Relaxed surfaces of BaCs2Ga4Zn4Sb8O32 (P-4)

Miller indices refer to the conventional cell with roughly a = 10.3 Å, c = 6.2 Å. A slab's termination, or an adsorbate's site, needn't be the most stable one. Unless it was free, the lattice is the bulk crystal's, which may come from another functional.

A (100) slab (2 Ba, 4 Cs, 8 Ga, 64 O, 16 Sb and 8 Zn atoms), relaxed in r2SCAN:
102
Lattice="10.2921 0 0 0 12.4049 0 0 0 26.6721" pbc="T T F"
Cs 5.276 1.673 8.37
Cs 5.276 7.888 8.376
O 8.416 1.621 8.64
O 8.615 4.69 8.634
O 8.416 7.824 8.64
O 8.615 10.893 8.634
O 0.404 0.13 9.65
O 0.411 3.076 9.632
O 0.403 6.332 9.65
O 0.411 9.279 9.632
Sb 8.712 0.059 9.821
Zn 1.538 4.711 9.835
Sb 8.711 6.261 9.82
Zn 1.539 10.914 9.835
O 2.941 0.169 9.871
O 2.914 3.068 9.915
Sb 8.752 3.15 9.883
O 2.941 6.372 9.871
O 2.913 9.271 9.916
Sb 8.752 9.353 9.884
Ga 1.548 1.603 9.998
Ga 1.548 7.805 9.998
O 6.856 3.228 10.399
O 6.815 6.191 10.376
O 6.857 9.431 10.4
O 6.815 12.393 10.377
O 8.922 1.565 11.222
O 8.907 4.748 11.25
O 8.922 7.767 11.222
O 8.907 10.95 11.251
O 4.687 4.7 11.548
O 4.687 10.903 11.548
Ga 6.715 4.717 11.646
Ga 6.716 10.919 11.647
O 4.637 1.633 11.655
Zn 6.745 1.609 11.74
O 4.637 7.836 11.655
Zn 6.746 7.811 11.74
Sb 3.441 0.052 11.777
Sb 3.364 3.179 11.827
Sb 3.441 6.255 11.777
Sb 3.364 9.382 11.827
O 1.992 1.574 11.925
O 2.053 4.754 11.862
O 1.992 7.777 11.925
O 2.053 10.956 11.864
O 6.788 3.246 12.945
O 6.788 9.448 12.946
O 6.812 6.185 12.964
O 6.812 12.388 12.965
Ba 0 6.188 13.334
Ba 0 12.391 13.338
O 3.504 3.246 13.726
O 3.48 6.185 13.707
O 3.505 9.449 13.727
O 3.48 12.387 13.708
O 8.3 1.575 14.747
O 8.301 7.776 14.747
Sb 6.928 3.179 14.845
O 8.24 4.754 14.808
Sb 6.928 9.381 14.846
O 8.24 10.956 14.81
Sb 6.851 0.053 14.895
Zn 3.546 1.609 14.932
Sb 6.851 6.255 14.895
Zn 3.547 7.812 14.932
O 5.655 1.634 15.017
Ga 3.576 4.717 15.025
O 5.655 7.835 15.017
Ga 3.577 10.919 15.026
O 5.605 4.7 15.124
O 5.605 10.903 15.124
O 1.385 4.748 15.421
O 1.385 10.95 15.422
O 1.37 1.565 15.451
O 1.37 7.767 15.45
O 3.435 3.229 16.272
O 3.477 6.191 16.295
O 3.436 9.43 16.273
O 3.478 12.393 16.296
Ga 8.744 1.603 16.674
Ga 8.744 7.806 16.674
O 7.351 0.17 16.802
O 7.379 3.069 16.756
Sb 1.54 3.15 16.788
Zn 8.754 4.711 16.837
O 7.351 6.372 16.801
O 7.379 9.27 16.757
Sb 1.54 9.353 16.789
Zn 8.754 10.913 16.837
Sb 1.581 0.059 16.852
Sb 1.58 6.261 16.851
O 9.889 0.13 17.023
O 9.881 3.077 17.04
O 9.888 6.332 17.022
O 9.881 9.279 17.04
O 1.876 1.622 18.032
O 1.677 4.69 18.038
O 1.876 7.824 18.032
O 1.677 10.892 18.038
Cs 5.016 1.686 18.296
Cs 5.016 7.875 18.302

A (111) slab (3 Ba, 6 Cs, 12 Ga, 96 O, 24 Sb and 12 Zn atoms), relaxed in r2SCAN with the first 76 atoms held:
153
Lattice="12.0166 0 0 3.2015 11.5823 0 0 0 31.8752" pbc="T T F"
Sb 4.268 10.778 12.476
O 8.753 1.066 12.566
O 13.546 6.845 12.553
Zn 7.758 10.407 12.61
O 6.099 5.14 12.79
O 11.465 2.371 12.911
O 8.644 6.125 12.928
O 3.253 9.092 12.97
Sb 6.838 0.918 13.206
O 1.447 4.223 13.343
O 5.888 10.182 13.37
Zn 10.496 0.698 13.534
Zn 7.945 4.191 13.607
Cs 10.823 8.237 13.568
O 3.732 6.308 13.765
O 4.936 0.635 13.857
Sb 11.526 4.034 13.914
O 6.986 2.524 14.244
O 6.36 7.37 14.188
O 13.037 10.362 14.241
O 3.57 11.365 14.287
Zn 1.87 6.066 14.526
O 9.668 3.809 14.603
Sb 5.319 5.627 14.6
O 8.118 9.582 14.581
Ba 2.412 1.836 14.749
Sb 2.709 9.629 14.896
O 10.413 11.318 14.865
O 11.835 5.605 15.049
Ga 6.211 9.185 15.001
O 4.415 3.871 15.174
O 9.767 1.08 15.385
O 6.919 4.827 15.385
O 13.796 7.9 15.386
O 11.934 2.987 15.635
O 4.382 9.014 15.603
Sb 8.517 11.221 15.583
Cs 9.22 7.017 15.931
Ga 12.103 11.004 15.874
Ga 6.333 3.027 15.993
O 6.55 11.081 16.162
Sb 10.001 2.752 16.297
O 2.056 5.01 16.251
O 4.667 6.152 16.442
O 11.487 9.196 16.44
O 5.459 1.363 16.467
O 13.984 10.133 16.747
O 6.582 8.474 16.82
Ga 12.236 4.855 16.851
O 8.043 2.729 16.974
Sb 3.757 4.475 17.025
Sb 13.083 8.341 17.196
O 10.345 4.408 17.273
Zn 4.557 7.97 17.331
O 8.753 10.211 17.287
O 2.898 2.703 17.51
O 5.443 3.689 17.648
O 11.465 11.517 17.631
O 12.068 6.655 17.691
Sb 6.838 10.064 17.926
O 10.262 1.787 18.064
O 2.686 7.745 18.09
Zn 4.743 1.754 18.327
Cs 7.621 5.8 18.288
Zn 10.496 9.844 18.255
O 12.547 3.871 18.486
Sb 8.325 1.597 18.635
O 4.936 9.78 18.578
O 3.158 4.934 18.909
O 3.784 0.088 18.965
O 9.836 7.925 18.962
O 12.385 8.928 19.008
Zn 10.685 3.63 19.247
O 6.467 1.372 19.324
Sb 2.117 3.19 19.32
O 4.917 7.145 19.302
O 2.718 4.57 8.288
O 4.606 6.541 8.672
O 6.889 8.494 8.935
Zn 1.958 3.078 9.156
Cs 13.562 10.49 9.191
O 7.733 3.05 9.295
Sb 2.841 6.183 9.313
O 9.587 9.448 9.516
O 1.111 1.267 9.555
O 3.618 2.1 9.659
Zn 5.168 8.146 9.742
O 7.825 0.368 9.79
O 12.961 6.187 9.842
Sb 8.425 7.988 9.918
O 10.25 1.887 10.136
Ba 5.529 4.032 10.096
O 9.905 6.755 10.154
O 3.1 7.947 10.241
Sb 2.774 0.544 10.365
Ga 9.554 11.063 10.386
O 7.404 6.248 10.527
O 5.031 10.352 10.64
Sb 8.437 2.009 10.744
O 12.8 3.527 10.667
O 7.669 11.257 10.707
Ga 11.839 1.88 11.045
O 3.125 5.282 11.069
Ga 9.439 5.432 11.345
O 6.517 1.948 11.571
Sb 13.146 5.212 11.569
O 5.215 7.537 11.634
O 11.541 0.067 11.727
O 8.691 3.781 11.693
O 7.918 8.522 11.78
O 2.132 0.932 12.173
Ga 3.376 7.33 12.152
O 9.765 10.799 12.237
O 11.201 5.188 12.254
Sb 6.911 6.895 12.319
Ba 14.39 10.897 19.382
Sb 11.55 7.19 19.568
O 7.282 8.875 19.628
O 8.57 3.212 19.735
Ga 3.03 6.754 19.741
O 1.11 1.471 19.753
O 10.553 5.483 20.055
O 3.679 2.37 20.161
O 13.207 6.517 20.208
O 8.699 0.506 20.283
Sb 5.371 8.771 20.327
O 9.842 10.187 20.432
Ga 9.01 8.492 20.563
Ga 3.375 0.548 20.785
O 3.422 8.73 20.941
Sb 6.799 0.436 21.005
O 10.791 2.738 21.155
O 1.402 3.654 21.193
Cs 5.761 4.629 21.165
O 5.653 10.52 21.205
O 10.928 7.72 21.364
Sb 12.51 1.907 21.549
Ga 8.937 2.791 21.537
O 3.164 6.091 21.649
O 8.477 7.076 21.652
O 5.028 0.498 21.756
Zn 13.265 5.543 21.899
Sb 10.04 5.922 21.916
O 11.654 0.273 21.982
O 5.619 7.757 21.992
O 7.484 1.802 22.236
O 2.128 1.219 22.441
O 8.871 4.442 22.368
Zn 4.414 10.922 22.706
Sb 3.795 7.821 22.787
O 11.607 5.465 22.896
O 4.017 9.483 23.783
Cs 4.434 1.979 24.069

A (111) slab (3 Ba, 6 Cs, 12 Ga, 96 O, 24 Sb and 12 Zn atoms), relaxed in r2SCAN with the first 76 atoms held:
153
Lattice="12.0166 0 0 3.2015 11.5823 0 0 0 31.8752" pbc="T T F"
Sb 4.268 10.778 12.476
O 8.753 1.066 12.566
O 13.546 6.845 12.553
Zn 7.758 10.407 12.61
O 6.099 5.14 12.79
O 11.465 2.371 12.911
O 8.644 6.125 12.928
O 3.253 9.092 12.97
Sb 6.838 0.918 13.206
O 1.447 4.223 13.343
O 5.888 10.182 13.37
Zn 10.496 0.698 13.534
Zn 7.945 4.191 13.607
Cs 10.823 8.237 13.568
O 3.732 6.308 13.765
O 4.936 0.635 13.857
Sb 11.526 4.034 13.914
O 6.986 2.524 14.244
O 6.36 7.37 14.188
O 13.037 10.362 14.241
O 3.57 11.365 14.287
Zn 1.87 6.066 14.526
O 9.668 3.809 14.603
Sb 5.319 5.627 14.6
O 8.118 9.582 14.581
Ba 2.412 1.836 14.749
Sb 2.709 9.629 14.896
O 10.413 11.318 14.865
O 11.835 5.605 15.049
Ga 6.211 9.185 15.001
O 4.415 3.871 15.174
O 9.767 1.08 15.385
O 6.919 4.827 15.385
O 13.796 7.9 15.386
O 11.934 2.987 15.635
O 4.382 9.014 15.603
Sb 8.517 11.221 15.583
Cs 9.22 7.017 15.931
Ga 12.103 11.004 15.874
Ga 6.333 3.027 15.993
O 6.55 11.081 16.162
Sb 10.001 2.752 16.297
O 2.056 5.01 16.251
O 4.667 6.152 16.442
O 11.487 9.196 16.44
O 5.459 1.363 16.467
O 13.984 10.133 16.747
O 6.582 8.474 16.82
Ga 12.236 4.855 16.851
O 8.043 2.729 16.974
Sb 3.757 4.475 17.025
Sb 13.083 8.341 17.196
O 10.345 4.408 17.273
Zn 4.557 7.97 17.331
O 8.753 10.211 17.287
O 2.898 2.703 17.51
O 5.443 3.689 17.648
O 11.465 11.517 17.631
O 12.068 6.655 17.691
Sb 6.838 10.064 17.926
O 10.262 1.787 18.064
O 2.686 7.745 18.09
Zn 4.743 1.754 18.327
Cs 7.621 5.8 18.288
Zn 10.496 9.844 18.255
O 12.547 3.871 18.486
Sb 8.325 1.597 18.635
O 4.936 9.78 18.578
O 3.158 4.934 18.909
O 3.784 0.088 18.965
O 9.836 7.925 18.962
O 12.385 8.928 19.008
Zn 10.685 3.63 19.247
O 6.467 1.372 19.324
Sb 2.117 3.19 19.32
O 4.917 7.145 19.302
O 2.643 4.577 8.25
O 4.608 6.476 8.684
O 6.887 8.476 8.925
Zn 1.945 3.076 9.151
Cs 13.562 10.483 9.192
O 7.734 3.052 9.295
Sb 2.828 6.165 9.306
O 9.583 9.447 9.516
O 1.107 1.267 9.555
O 3.609 2.11 9.662
Zn 5.176 8.092 9.726
O 7.829 0.362 9.795
O 12.951 6.195 9.851
Sb 8.423 7.986 9.916
O 10.249 1.884 10.133
Ba 5.535 4.031 10.107
O 9.901 6.752 10.153
O 3.107 7.93 10.223
Sb 2.772 0.549 10.371
Ga 9.555 11.062 10.387
O 7.4 6.247 10.529
O 5.034 10.36 10.647
Sb 8.436 2.007 10.742
O 12.79 3.527 10.668
O 7.67 11.266 10.708
Ga 11.836 1.88 11.045
O 3.113 5.26 11.057
Ga 9.437 5.429 11.345
O 6.516 1.946 11.571
Sb 13.141 5.21 11.57
O 5.212 7.533 11.632
O 11.538 0.067 11.729
O 8.693 3.777 11.695
O 7.914 8.523 11.776
Ga 3.374 7.332 12.15
O 2.129 0.938 12.179
O 9.763 10.798 12.238
O 11.199 5.19 12.258
Sb 6.911 6.896 12.319
Ba 14.39 10.897 19.381
Sb 11.55 7.19 19.568
O 7.282 8.874 19.628
O 8.569 3.212 19.735
Ga 3.03 6.753 19.741
O 1.111 1.47 19.753
O 10.553 5.483 20.055
O 3.679 2.37 20.161
O 13.207 6.518 20.209
O 8.699 0.506 20.283
Sb 5.371 8.771 20.327
O 9.841 10.187 20.432
Ga 9.01 8.492 20.563
Ga 3.375 0.548 20.785
O 3.422 8.731 20.942
Sb 6.799 0.436 21.005
O 10.79 2.738 21.154
O 1.4 3.654 21.193
Cs 5.763 4.63 21.165
O 5.654 10.52 21.205
O 10.928 7.72 21.364
Sb 12.51 1.906 21.549
Ga 8.936 2.792 21.537
O 3.165 6.089 21.649
O 8.477 7.075 21.651
O 5.028 0.498 21.756
Zn 13.265 5.543 21.899
Sb 10.04 5.922 21.916
O 11.654 0.272 21.981
O 5.619 7.756 21.992
O 7.483 1.804 22.235
O 2.127 1.22 22.441
O 8.87 4.443 22.368
Zn 4.413 10.921 22.705
Sb 3.794 7.821 22.787
O 11.607 5.465 22.895
O 4.018 9.482 23.783
Cs 4.432 1.983 24.064

A (001) slab (2 Ba, 4 Cs, 8 Ga, 64 O, 16 Sb and 8 Zn atoms), relaxed in r2SCAN:
102
Lattice="10.2921 0 0 0 10.2921 0 0 0 28.956" pbc="T T F"
O 9.974 3.409 7.993
O 0.318 6.883 7.993
O 3.14 2.461 8.311
O 7.152 7.832 8.311
Sb 1.392 3.138 8.625
Sb 8.901 7.154 8.625
Cs 5.146 5.146 9.148
O 5.59 1.893 9.782
O 1.723 4.667 9.799
O 8.569 5.625 9.799
O 4.702 8.399 9.782
Zn 8.849 3.486 9.894
Zn 1.443 6.806 9.894
O 8.476 1.569 9.963
Ga 3.809 1.759 10.035
Ga 6.484 8.533 10.035
O 1.816 8.723 9.963
O 1.221 2.044 10.183
O 9.072 8.249 10.183
Sb 6.953 1.608 11.14
Sb 3.339 8.684 11.14
O 3.403 0.386 11.205
O 6.89 9.906 11.205
O 3.454 3.113 11.316
O 6.838 7.179 11.316
O 7.336 3.551 11.393
O 2.956 6.742 11.393
Ba 0 0 11.51
O 9.943 3.753 11.543
O 0.349 6.539 11.543
Sb 1.556 3.508 11.576
Sb 8.736 6.784 11.576
O 8.296 1.499 12.841
O 5.695 1.654 12.784
Cs 5.146 5.146 12.781
O 4.598 8.638 12.784
O 1.996 8.793 12.841
Zn 3.672 1.575 12.948
Ga 8.62 3.606 12.944
Ga 1.672 6.686 12.944
Zn 6.62 8.717 12.948
O 1.485 2.109 12.979
O 8.807 8.183 12.979
O 1.858 4.716 13.096
O 8.434 5.576 13.096
Sb 6.957 1.527 14.331
Sb 3.335 8.765 14.331
O 7.304 3.452 14.371
O 9.912 3.522 14.442
O 0.38 6.77 14.442
O 2.989 6.84 14.371
O 3.522 0.38 14.514
O 6.77 9.912 14.514
O 3.452 2.989 14.585
Sb 1.527 3.335 14.625
Sb 8.765 6.957 14.625
O 6.84 7.304 14.585
O 5.576 1.858 15.86
O 4.716 8.434 15.86
O 8.183 1.485 15.977
Ga 3.606 1.672 16.012
Zn 8.717 3.672 16.008
Zn 1.575 6.62 16.008
Ga 6.686 8.62 16.012
O 2.109 8.807 15.977
O 1.499 1.996 16.115
O 8.793 8.296 16.115
O 1.654 4.598 16.172
Cs 5.146 5.146 16.175
O 8.638 5.695 16.172
Ba 0 0 17.446
O 3.753 0.349 17.413
Sb 6.784 1.556 17.38
Sb 3.508 8.736 17.38
O 6.539 9.943 17.413
O 3.551 2.956 17.563
O 7.179 3.454 17.64
O 3.113 6.838 17.64
O 6.742 7.336 17.563
Sb 1.608 3.339 17.816
O 9.906 3.403 17.751
O 0.386 6.89 17.751
Sb 8.684 6.953 17.816
O 8.249 1.221 18.773
O 2.044 9.072 18.773
Ga 8.533 3.809 18.921
Ga 1.759 6.484 18.921
O 1.569 1.816 18.993
O 8.723 8.476 18.993
Zn 3.486 1.443 19.062
Zn 6.806 8.849 19.062
O 5.625 1.723 19.157
O 1.893 4.702 19.174
O 8.399 5.59 19.174
O 4.667 8.569 19.157
Cs 5.146 5.146 19.808
Sb 7.154 1.392 20.331
Sb 3.138 8.901 20.331
O 7.832 3.14 20.645
O 2.461 7.152 20.645
O 3.409 0.318 20.963
O 6.883 9.974 20.963

A (100) slab (1 Ba, 2 Cs, 4 Ga, 32 O, 8 Sb and 4 Zn atoms), relaxed in r2SCAN with the first 21 atoms held:
51
Lattice="6.2025 0 0 0 10.2921 0 0 0 26.6721" pbc="T T F"
O 1.564 4.661 11.522
O 4.632 4.611 11.65
Ga 1.546 6.646 11.707
Sb 3.099 3.3 11.813
Sb 0.001 3.389 11.766
Zn 4.65 6.635 11.767
O 1.51 2.037 11.859
O 4.692 2.003 11.907
O 0.08 6.783 12.968
O 3.016 6.77 12.956
Ba 0 0 13.336
O 0.08 3.509 13.704
O 3.016 3.522 13.716
O 1.51 8.255 14.813
O 4.692 8.289 14.765
Zn 4.65 3.657 14.905
Sb 0.001 6.903 14.906
Sb 3.099 6.992 14.859
Ga 1.546 3.647 14.965
O 4.632 5.681 15.022
O 1.564 5.632 15.15
Cs 4.584 5.273 8.382
O 4.639 8.373 8.681
O 1.572 8.572 8.67
O 3.187 0.372 9.64
O 6.132 0.365 9.652
Zn 1.551 1.488 9.82
O 3.198 2.869 9.899
O 6.094 2.898 9.857
Sb 0.002 8.668 9.861
Sb 3.109 8.711 9.927
Ga 4.662 1.51 9.955
O 0.074 6.777 10.413
O 3.029 6.82 10.438
O 1.511 8.903 11.279
O 4.697 8.908 11.255
O 1.51 1.367 15.416
O 4.696 1.412 15.414
O 3.013 3.478 16.237
O 0.096 3.521 16.263
Ga 4.662 8.757 16.739
Sb 3.117 1.589 16.755
Sb 6.193 1.632 16.82
O 3.179 7.424 16.774
O 6.12 7.397 16.815
Zn 1.551 8.848 16.821
O 3.192 9.924 17.038
O 6.121 9.932 17.027
O 1.57 1.769 18.014
O 4.636 1.901 18
Cs 1.629 5.05 18.341

A (111) slab (3 Ba, 6 Cs, 12 Ga, 96 O, 24 Sb and 12 Zn atoms), relaxed in r2SCAN with the first 71 atoms held:
153
Lattice="12.0166 0 0 3.2015 11.5823 0 0 0 31.3451" pbc="T T F"
O 9.783 1.765 12.444
Ga 6.622 9.728 12.475
O 2.429 7.602 12.598
Sb 10.159 9.349 12.649
Sb 4.268 1.632 12.82
O 11.954 3.502 12.911
O 4.731 9.282 12.897
Zn 7.758 1.261 12.955
O 9.301 7.576 13.134
O 2.649 4.808 13.255
O 11.846 8.562 13.272
O 6.455 11.528 13.315
Sb 10.04 3.355 13.55
O 5.888 1.036 13.714
O 4.648 6.66 13.688
Zn 1.68 3.135 13.878
Cs 14.024 10.674 13.912
Zn 11.146 6.628 13.951
O 6.933 8.744 14.11
O 8.138 3.071 14.202
Sb 2.711 6.47 14.259
O 9.561 9.807 14.533
O 1.021 1.216 14.585
O 3.57 2.219 14.631
O 10.187 4.961 14.588
O 8.118 0.436 14.925
O 12.87 6.245 14.947
Sb 8.52 8.063 14.944
Zn 5.071 8.503 14.87
Ba 5.614 4.272 15.094
Sb 2.709 0.483 15.24
O 10.413 2.172 15.21
Ga 6.211 0.039 15.345
O 3.02 8.041 15.394
O 7.617 6.307 15.519
O 12.969 3.517 15.73
O 10.121 7.264 15.729
O 4.981 10.337 15.731
Sb 8.517 2.075 15.927
O 7.584 11.45 15.948
O 3.119 5.423 15.98
Ga 12.103 1.859 16.218
Ga 9.535 5.464 16.337
Cs 12.421 9.454 16.276
O 6.55 1.935 16.506
Sb 13.202 5.188 16.641
O 5.257 7.446 16.595
O 11.487 0.051 16.785
O 8.66 3.8 16.811
O 7.868 8.588 16.787
O 1.968 0.988 17.091
Ga 3.42 7.291 17.196
O 9.783 10.911 17.164
O 11.244 5.165 17.319
Sb 6.958 6.912 17.369
Sb 4.268 10.778 17.541
O 8.753 1.066 17.631
O 13.546 6.845 17.618
Zn 7.758 10.407 17.675
O 6.099 5.14 17.855
O 11.465 2.371 17.976
O 8.644 6.125 17.993
O 3.253 9.092 18.035
Sb 6.838 0.918 18.271
O 1.447 4.223 18.408
O 5.888 10.182 18.435
Zn 10.496 0.698 18.599
Cs 10.823 8.237 18.633
Zn 7.945 4.191 18.672
O 3.732 6.308 18.83
O 4.936 0.635 18.922
O 1.847 5.125 7.486
Cs 2.562 2.291 8.053
O 5.503 7.213 8.427
O 12.705 9.655 8.538
Sb 13.119 5.761 9.015
O 7.835 8.735 9.06
O 10.1 11.025 9.266
Zn 5.181 5.627 9.422
O 11.265 5.537 9.469
Zn 14.255 9.108 9.455
Sb 6.004 8.652 9.569
O 9.606 0.52 9.799
O 4.308 3.741 9.827
O 6.795 4.672 10.007
O 13.559 7.297 9.96
Zn 8.508 10.393 9.992
Sb 11.762 10.484 10.022
O 11.084 2.916 10.151
O 4.019 8.757 10.207
O 1.492 4.43 10.45
Ba 8.802 6.652 10.526
O 6.266 10.37 10.489
Ga 9.496 2.085 10.635
Sb 5.969 3.085 10.707
O 10.804 8.636 10.855
O 5.053 1.313 11.012
O 4.003 5.98 10.981
O 7.659 2.288 11.096
O 13.285 9.67 11.135
Cs 0.604 0.433 11.159
Sb 11.573 4.465 11.209
O 6.227 7.691 11.296
Ga 3.224 4.299 11.493
Ga 12.634 7.941 11.638
O 9.702 4.469 11.897
Sb 4.303 7.644 11.933
O 8.41 9.819 11.881
O 2.696 2.508 12.04
O 11.006 11.011 12.036
O 11.899 6.188 12.07
O 5.181 3.503 12.472
Sb 11.568 4.021 18.985
O 13.024 10.395 19.209
O 6.378 7.343 19.257
O 3.538 11.42 19.309
O 7.036 2.501 19.357
Zn 1.86 6.185 19.478
Ba 2.334 1.739 19.701
O 9.71 3.998 19.711
Sb 5.339 5.676 19.653
Sb 2.72 9.676 19.91
O 10.448 11.301 19.924
O 8.219 9.55 19.994
O 4.133 3.95 20.14
O 12.103 5.546 20.181
O 13.763 7.948 20.398
O 6.785 4.743 20.525
Ga 6.253 9.392 20.465
O 11.886 2.844 20.56
O 4.357 9.074 20.61
O 9.765 1.089 20.682
Sb 8.458 11.352 20.663
Ga 12.171 10.944 20.841
O 6.578 11.29 21.066
Ga 6.603 2.914 21.272
Sb 9.994 2.896 21.348
O 4.48 6.222 21.486
O 5.762 1.254 21.72
O 14.007 10.243 21.655
O 11.608 9.487 21.921
Sb 3.86 4.47 21.976
Ga 12.279 5.118 22.019
O 8.265 3.018 22.118
O 6.335 8.458 22.07
Cs 8.586 6.755 22.169
O 2.004 4.315 22.269
Sb 13.216 8.407 22.255
Zn 4.513 8.175 22.399
O 10.803 4.155 22.587
O 12.222 6.817 22.705
O 5.284 3.582 22.767
O 2.779 8.023 23.227

A (101) slab (2 Ba, 4 Cs, 8 Ga, 64 O, 16 Sb and 8 Zn atoms), relaxed in r2SCAN with the first 42 atoms held:
102
Lattice="10.2921 0 0 0 12.0166 0 0 0 27.7807" pbc="T T F"
O 0.38 1.83 11.788
Zn 6.635 4.258 12.033
O 2.003 4.4 11.997
Zn 8.723 10.336 11.994
O 4.611 4.148 12.077
O 8.815 3.879 12.311
O 3.509 6.759 12.431
Ba 0 6.403 12.552
O 6.783 6.129 12.811
O 1.429 8.898 12.812
Ga 3.647 8.596 13.035
O 5.632 8.763 12.956
Ga 1.629 2.482 13.111
O 8.255 8.447 13.083
Sb 3.389 5.059 13.364
Sb 1.523 10.831 13.507
O 7.343 10.996 13.502
O 9.912 11.065 13.464
O 8.479 1.604 13.619
O 3.444 10.487 13.615
Cs 5.146 1.194 13.879
O 1.814 0.772 14.12
O 6.806 3.898 14.162
O 0.368 3.356 14.295
O 2.976 3.372 14.278
Sb 8.722 3.5 14.301
Sb 6.992 9.307 14.42
O 2.037 5.917 14.608
Ga 6.646 5.805 14.717
Ga 8.663 11.93 14.659
O 4.661 5.657 14.828
O 8.863 5.467 14.88
O 3.522 8.285 14.939
O 6.77 7.634 15.331
O 1.477 10.57 15.52
O 5.681 10.238 15.649
Zn 3.657 10.147 15.726
Zn 1.569 4.072 15.769
O 8.289 10.049 15.834
O 7.316 0.53 15.991
O 9.924 0.552 15.985
Sb 3.3 6.698 15.993
Cs 5.998 10.862 6.829
O 7.821 7.841 8.174
O 8.375 10.68 8.322
O 7.076 1.063 8.437
O 0.41 0.274 8.882
Sb 8.832 0.413 9.062
Sb 7.114 6.27 9.19
Ga 8.487 9.137 9.336
O 2.013 2.781 9.376
O 4.79 2.471 9.571
Ga 6.6 2.548 9.553
O 3.646 5.153 9.58
O 8.877 2.336 9.706
O 6.974 4.429 9.81
O 1.462 7.455 10.214
Zn 1.447 1.196 10.275
O 5.701 7.108 10.286
Zn 3.353 6.784 10.448
Sb 3.389 3.486 10.508
O 9.923 9.486 10.499
O 8.296 6.829 10.658
O 7.262 9.404 10.735
Cs 5.011 11.531 10.786
Sb 1.545 9.232 10.867
O 8.51 0.084 10.984
O 3.488 8.997 11.031
O 6.846 2.276 11.432
O 1.662 11.139 11.458
Sb 8.779 1.991 11.647
O 2.924 1.874 11.679
Sb 6.881 7.765 11.771
Sb 1.547 0.442 16.113
O 8.652 3.31 16.349
O 3.445 11.971 16.486
O 6.866 5.474 16.722
O 1.855 2.29 16.829
Sb 8.825 5.265 16.851
O 3.022 5.12 17.082
O 1.966 7.808 17.088
Sb 6.856 10.966 17.199
O 0.419 4.94 17.269
Zn 6.889 7.545 17.312
Cs 5.293 2.892 17.358
Zn 8.87 1.253 17.493
O 4.565 7.421 17.504
O 8.848 6.95 17.717
Ba 9.857 9.56 17.809
O 1.324 11.999 18.038
O 6.962 9.242 18.104
O 8.329 11.585 18.289
O 5.432 11.726 18.274
Ga 3.62 11.727 18.381
Ga 1.814 5.201 18.52
Sb 3.124 8.092 18.597
Sb 1.49 1.948 18.782
O 9.924 2.126 18.912
O 3.041 9.902 19.019
O 3.155 1.189 19.403
O 2.011 3.687 19.456
O 2.332 6.694 19.608

A (101) slab (2 Ba, 4 Cs, 8 Ga, 64 O, 16 Sb and 8 Zn atoms), relaxed in r2SCAN with the first 42 atoms held:
102
Lattice="10.2921 0 0 0 12.0166 0 0 0 27.7807" pbc="T T F"
O 0.38 1.83 11.788
Zn 6.635 4.258 12.033
O 2.003 4.4 11.997
Zn 8.723 10.336 11.994
O 4.611 4.148 12.077
O 8.815 3.879 12.311
O 3.509 6.759 12.431
Ba 0 6.403 12.552
O 6.783 6.129 12.811
O 1.429 8.898 12.812
Ga 3.647 8.596 13.035
O 5.632 8.763 12.956
Ga 1.629 2.482 13.111
O 8.255 8.447 13.083
Sb 3.389 5.059 13.364
Sb 1.523 10.831 13.507
O 7.343 10.996 13.502
O 9.912 11.065 13.464
O 8.479 1.604 13.619
O 3.444 10.487 13.615
Cs 5.146 1.194 13.879
O 1.814 0.772 14.12
O 6.806 3.898 14.162
O 0.368 3.356 14.295
O 2.976 3.372 14.278
Sb 8.722 3.5 14.301
Sb 6.992 9.307 14.42
O 2.037 5.917 14.608
Ga 6.646 5.805 14.717
Ga 8.663 11.93 14.659
O 4.661 5.657 14.828
O 8.863 5.467 14.88
O 3.522 8.285 14.939
O 6.77 7.634 15.331
O 1.477 10.57 15.52
O 5.681 10.238 15.649
Zn 3.657 10.147 15.726
Zn 1.569 4.072 15.769
O 8.289 10.049 15.834
O 7.316 0.53 15.991
O 9.924 0.552 15.985
Sb 3.3 6.698 15.993
Cs 6.022 10.753 6.858
O 7.802 7.872 8.176
O 8.394 10.686 8.329
O 7.071 1.06 8.45
O 0.414 0.286 8.887
Sb 8.833 0.42 9.064
Sb 7.103 6.261 9.171
Ga 8.49 9.138 9.342
O 2.011 2.785 9.381
O 4.785 2.468 9.58
Ga 6.598 2.553 9.567
O 3.642 5.156 9.582
O 8.873 2.344 9.709
O 6.951 4.426 9.869
O 1.477 7.459 10.207
Zn 1.45 1.197 10.279
O 5.695 7.113 10.285
Zn 3.376 6.797 10.445
Sb 3.391 3.49 10.51
O 9.926 9.481 10.507
O 8.29 6.834 10.646
O 7.264 9.412 10.742
Cs 5.02 11.533 10.78
Sb 1.548 9.233 10.867
O 8.52 0.085 10.986
O 3.492 9.003 11.037
O 6.843 2.258 11.445
O 1.665 11.141 11.46
Sb 8.777 1.991 11.647
O 2.919 1.874 11.676
Sb 6.88 7.763 11.764
Sb 1.547 0.442 16.111
O 8.651 3.308 16.351
O 3.445 11.971 16.488
O 6.867 5.474 16.724
O 1.855 2.29 16.829
Sb 8.825 5.266 16.851
O 3.021 5.121 17.084
O 1.966 7.808 17.089
Sb 6.854 10.964 17.197
O 0.418 4.939 17.27
Zn 6.892 7.546 17.31
Cs 5.286 2.895 17.351
Zn 8.864 1.264 17.483
O 4.566 7.421 17.505
O 8.85 6.952 17.715
Ba 9.865 9.562 17.797
O 1.323 11.998 18.037
O 6.967 9.243 18.105
O 8.326 11.593 18.284
O 5.433 11.725 18.274
Ga 3.621 11.726 18.381
Ga 1.813 5.2 18.521
Sb 3.123 8.09 18.599
Sb 1.487 1.946 18.781
O 9.919 2.123 18.907
O 3.044 9.9 19.02
O 3.152 1.187 19.404
O 2.006 3.684 19.457
O 2.331 6.692 19.609
